Relaxed structures: Pbca PdSe2(001) on Pnma MoO3(100)

2 cells of PdSe2(001) on 5 of MoO3(100), with [1-10] along [02-1]; the film is strained by +4.9% and +0.6% in the plane and −4.7% along its normal. The learned potential PET-MAD placed the film on the substrate, for up to three pairs of terminations. DFT then relaxed up to 6 Å on each side of the interface, with the rest of the substrate held and the rest of the film rigid, and the same atoms of each slab alone.

The interface (30 Mo, 90 O, 24 Pd and 48 Se atoms), relaxed in r2SCAN+rVV10:
192
Lattice="-7.3737 3.9015 0 -3.6869 -7.8029 0 0 0 56" pbc="T T F"
O -10.141 -3.789 6.921
O -6.455 -3.789 6.921
O -2.768 -3.789 6.921
O -6.455 0.112 6.921
O -2.768 0.112 6.921
Mo -10.141 -3.619 8.578
Mo -6.454 -3.619 8.578
Mo -2.768 -3.619 8.578
Mo -6.454 0.282 8.578
Mo -2.768 0.282 8.578
O -6.456 -5.787 8.794
O -2.769 -5.787 8.794
O -6.456 -1.886 8.794
O -2.769 -1.886 8.794
O -6.456 2.015 8.794
O -8.299 -3.917 9.119
O -4.612 -3.917 9.119
O -8.299 -0.015 9.119
O -4.612 -0.015 9.119
O -0.925 -0.015 9.119
O -10.143 -3.9 10.956
O -6.456 -3.9 10.956
O -2.77 -3.9 10.956
O -6.456 0.001 10.956
O -2.77 0.001 10.956
O -4.614 -5.923 11.255
O -8.301 -2.022 11.255
O -4.614 -2.022 11.255
O -8.3 1.88 11.255
O -4.614 1.88 11.255
Mo -8.297 -4.194 11.483
Mo -4.61 -4.194 11.483
Mo -8.297 -0.292 11.483
Mo -4.61 -0.292 11.483
Mo -0.923 -0.292 11.483
O -8.296 -4.035 13.148
O -4.609 -4.035 13.148
O -8.296 -0.134 13.148
O -4.609 -0.134 13.148
O -0.922 -0.134 13.148
O -6.452 -5.986 13.743
O -10.139 -2.085 13.743
O -6.452 -2.085 13.743
O -2.765 -2.085 13.743
O -6.452 1.817 13.743
Mo -6.452 -6.152 15.409
Mo -10.139 -2.25 15.409
Mo -6.452 -2.25 15.409
Mo -2.765 -2.25 15.409
Mo -6.452 1.651 15.409
O -10.139 -3.984 15.631
O -6.452 -3.984 15.631
O -2.765 -3.984 15.631
O -6.452 -0.082 15.631
O -2.765 -0.082 15.631
O -4.609 -5.853 15.939
O -8.296 -1.951 15.939
O -4.609 -1.951 15.939
O -0.922 -1.951 15.939
O -4.609 1.95 15.939
O -6.452 -5.852 17.76
O -2.765 -5.852 17.76
O -6.452 -1.95 17.76
O -2.765 -1.95 17.76
O -6.452 1.951 17.76
O -8.296 -3.819 18.068
O -4.609 -3.819 18.068
O -8.296 0.082 18.068
O -4.609 0.082 18.068
O -0.922 0.082 18.068
Mo -4.609 -5.553 18.29
Mo -8.296 -1.651 18.29
Mo -4.609 -1.651 18.29
Mo -0.922 -1.651 18.29
Mo -4.609 2.25 18.29
O -4.609 -5.718 19.956
O -8.296 -1.817 19.956
O -4.609 -1.817 19.956
O -0.922 -1.817 19.956
O -4.609 2.085 19.956
O -10.139 -3.767 20.551
O -6.452 -3.767 20.551
O -2.765 -3.767 20.551
O -6.452 0.134 20.551
O -2.765 0.134 20.551
Mo -10.142 -3.606 22.212
Mo -6.454 -3.601 22.212
Mo -2.765 -3.603 22.212
Mo -6.452 0.296 22.213
Mo -2.768 0.297 22.213
O -6.456 -5.778 22.435
O -2.768 -5.778 22.437
O -6.456 -1.872 22.437
O -2.769 -1.874 22.437
O -6.454 2.026 22.441
O -4.61 -3.896 22.742
O -8.296 0.004 22.749
O -8.298 -3.897 22.751
O -4.612 0.006 22.755
O -0.922 0.004 22.752
O -6.447 -3.916 24.531
O -2.784 -3.918 24.545
O -10.143 -3.923 24.593
O -6.46 -0.012 24.6
O -2.77 -0.016 24.575
O -4.615 -5.935 24.908
O -8.302 -2.02 24.878
O -4.615 -2.015 24.912
O -8.309 1.87 24.886
O -4.612 1.883 24.919
Mo -8.284 -4.168 25.097
Mo -4.616 -4.184 25.087
Mo -8.314 -0.275 25.102
Mo -4.611 -0.269 25.126
Mo -0.927 -0.286 25.113
O -8.179 -3.978 26.76
O -4.645 -4.005 26.757
O -0.937 -0.153 26.786
O -8.411 -0.128 26.77
O -4.595 -0.109 26.798
Se -4.184 -2.443 29.217
Se -4.783 -5.945 29.271
Se -9.767 -4.433 29.289
Se -6.594 -0.058 29.265
Pd -2.911 -4.458 29.946
Pd -6.542 -2.481 29.932
Pd -1.031 -0.547 30.031
Pd -4.746 1.404 30.011
Se -8.931 -2.552 30.548
Se -6.508 -4.917 30.553
Se -3.423 -0.619 30.605
Se -8.361 0.895 30.561
Se -4.335 -7.454 32.876
Se -3.751 -3.985 32.89
Se -6.179 -1.602 32.879
Se -5.595 1.869 32.892
Pd -5.653 -5.445 33.553
Pd -9.339 -3.494 33.551
Pd -3.809 -1.544 33.551
Pd -7.496 0.407 33.553
Se -6.975 -3.441 34.222
Se -1.445 -1.49 34.222
Se -9.398 -1.065 34.212
Se -3.867 0.886 34.212
Se -4.786 -5.939 36.585
Se -9.738 -4.42 36.57
Se -4.208 -2.47 36.57
Se -6.63 -0.086 36.585
Pd -2.883 -4.471 37.245
Pd -6.571 -2.52 37.243
Pd -1.041 -0.569 37.243
Pd -4.726 1.381 37.245
Se -6.513 -4.95 37.903
Se -8.936 -2.575 37.912
Se -3.406 -0.624 37.912
Se -8.356 0.902 37.903
Se -4.33 -7.447 40.262
Se -3.751 -3.978 40.276
Se -6.174 -1.594 40.262
Se -5.594 1.874 40.276
Pd -5.653 -5.445 40.935
Pd -9.339 -3.494 40.933
Pd -3.809 -1.544 40.933
Pd -7.496 0.407 40.935
Se -6.975 -3.441 41.604
Se -1.445 -1.49 41.604
Se -9.398 -1.065 41.594
Se -3.867 0.886 41.594
Se -4.786 -5.939 43.967
Se -9.738 -4.42 43.952
Se -4.208 -2.47 43.952
Se -6.63 -0.086 43.967
Pd -2.883 -4.471 44.627
Pd -6.571 -2.52 44.625
Pd -1.041 -0.569 44.625
Pd -4.726 1.381 44.627
Se -6.51 -4.96 45.261
Se -8.941 -2.585 45.273
Se -3.411 -0.635 45.273
Se -8.353 0.892 45.261
Se -3.709 -4.058 47.65
Se -6.143 -1.681 47.645
Se -0.612 0.27 47.645
Se -5.553 1.794 47.65
Pd -5.641 -5.52 48.238
Pd -9.282 -3.559 48.238
Pd -3.751 -1.608 48.238
Pd -7.485 0.332 48.238
Se -6.934 -3.522 48.982
Se -1.404 -1.572 48.982
Se -9.358 -1.144 48.962
Se -3.828 0.807 48.962

The strained slab of Pbca PdSe2(001) alone (24 Pd and 48 Se atoms), relaxed in r2SCAN+rVV10:
72
Lattice="-7.3737 3.9015 0 -3.6869 -7.8029 0 0 0 33.6" pbc="T T F"
Se -4.761 -6.006 6.93
Se -9.733 -4.498 6.915
Se -4.203 -2.547 6.915
Se -6.604 -0.154 6.93
Pd -2.896 -4.534 7.653
Pd -6.546 -2.569 7.657
Pd -1.015 -0.618 7.656
Pd -4.74 1.319 7.653
Se -6.507 -5.013 8.233
Se -8.934 -2.638 8.249
Se -3.404 -0.687 8.249
Se -8.351 0.839 8.233
Se -3.768 -3.985 10.61
Se -6.192 -1.602 10.595
Se -0.662 0.349 10.595
Se -5.611 1.867 10.61
Pd -5.667 -5.447 11.265
Pd -9.353 -3.497 11.262
Pd -3.823 -1.546 11.262
Pd -7.51 0.405 11.265
Se -6.989 -3.443 11.934
Se -1.459 -1.493 11.934
Se -9.412 -1.067 11.923
Se -3.881 0.884 11.923
Se -4.8 -5.941 14.297
Se -9.752 -4.423 14.281
Se -4.222 -2.472 14.281
Se -6.644 -0.089 14.297
Pd -2.897 -4.473 14.956
Pd -6.586 -2.522 14.954
Pd -1.055 -0.571 14.954
Pd -4.74 1.379 14.956
Se -6.527 -4.952 15.615
Se -8.95 -2.577 15.624
Se -3.42 -0.626 15.624
Se -8.37 0.9 15.615
Se -4.344 -7.449 17.974
Se -3.765 -3.98 17.987
Se -6.188 -1.597 17.974
Se -5.608 1.872 17.987
Pd -5.667 -5.447 18.647
Pd -9.353 -3.497 18.645
Pd -3.823 -1.546 18.645
Pd -7.51 0.405 18.647
Se -6.989 -3.443 19.316
Se -1.459 -1.493 19.316
Se -9.412 -1.067 19.306
Se -3.881 0.884 19.306
Se -4.8 -5.941 21.679
Se -9.752 -4.423 21.664
Se -4.222 -2.472 21.664
Se -6.644 -0.089 21.679
Pd -2.897 -4.473 22.339
Pd -6.586 -2.522 22.336
Pd -1.055 -0.571 22.336
Pd -4.74 1.379 22.339
Se -6.524 -4.962 22.973
Se -8.956 -2.587 22.985
Se -3.425 -0.637 22.985
Se -8.367 0.89 22.973
Se -3.723 -4.06 25.362
Se -6.157 -1.683 25.357
Se -0.626 0.268 25.357
Se -5.567 1.792 25.362
Pd -5.655 -5.522 25.949
Pd -9.296 -3.561 25.95
Pd -3.765 -1.61 25.95
Pd -7.499 0.33 25.949
Se -6.948 -3.525 26.694
Se -1.418 -1.574 26.694
Se -9.372 -1.146 26.674
Se -3.842 0.805 26.674
